Relaxed structures from a DFT study of gaseous As(vinyl); name: vinylarsenic

They can include metastable forms and fragments. An ion may have rearranged or come apart. Learned potentials proposed many of the starting structures.

The neutral form of As(vinyl) (1 As, 2 C and 3 H atoms, triplet), relaxed in ωB97X-D3(BJ):
6
pbc="F F F"
As 1.593 1.48 -0.407
C -0.282 -0.674 -0.17
C 0.078 0.544 0.255
H 0.284 -1.201 -0.933
H -1.153 -1.182 0.232
H -0.521 1.033 1.022

The cation of As(vinyl) (1 As, 2 C and 3 H atoms, charge +1, doublet), relaxed in ωB97X-D3(BJ):
6
pbc="F F F"
As -0.231 -0.97 1.865
C -0.246 0.558 -0.404
C 0.344 -0.521 0.178
H 0.038 0.887 -1.401
H -1.02 1.133 0.098
H 1.116 -1.087 -0.336

The anion of As(vinyl) (1 As, 2 C and 3 H atoms, charge -1, doublet), relaxed in ωB97X-D3(BJ):
6
pbc="F F F"
As 1.809 1.4 -0.067
C -0.31 -0.698 -0.149
C 0.113 0.545 0.157
H -1.33 -1.019 0.052
H 0.351 -1.429 -0.609
H -0.634 1.201 0.616
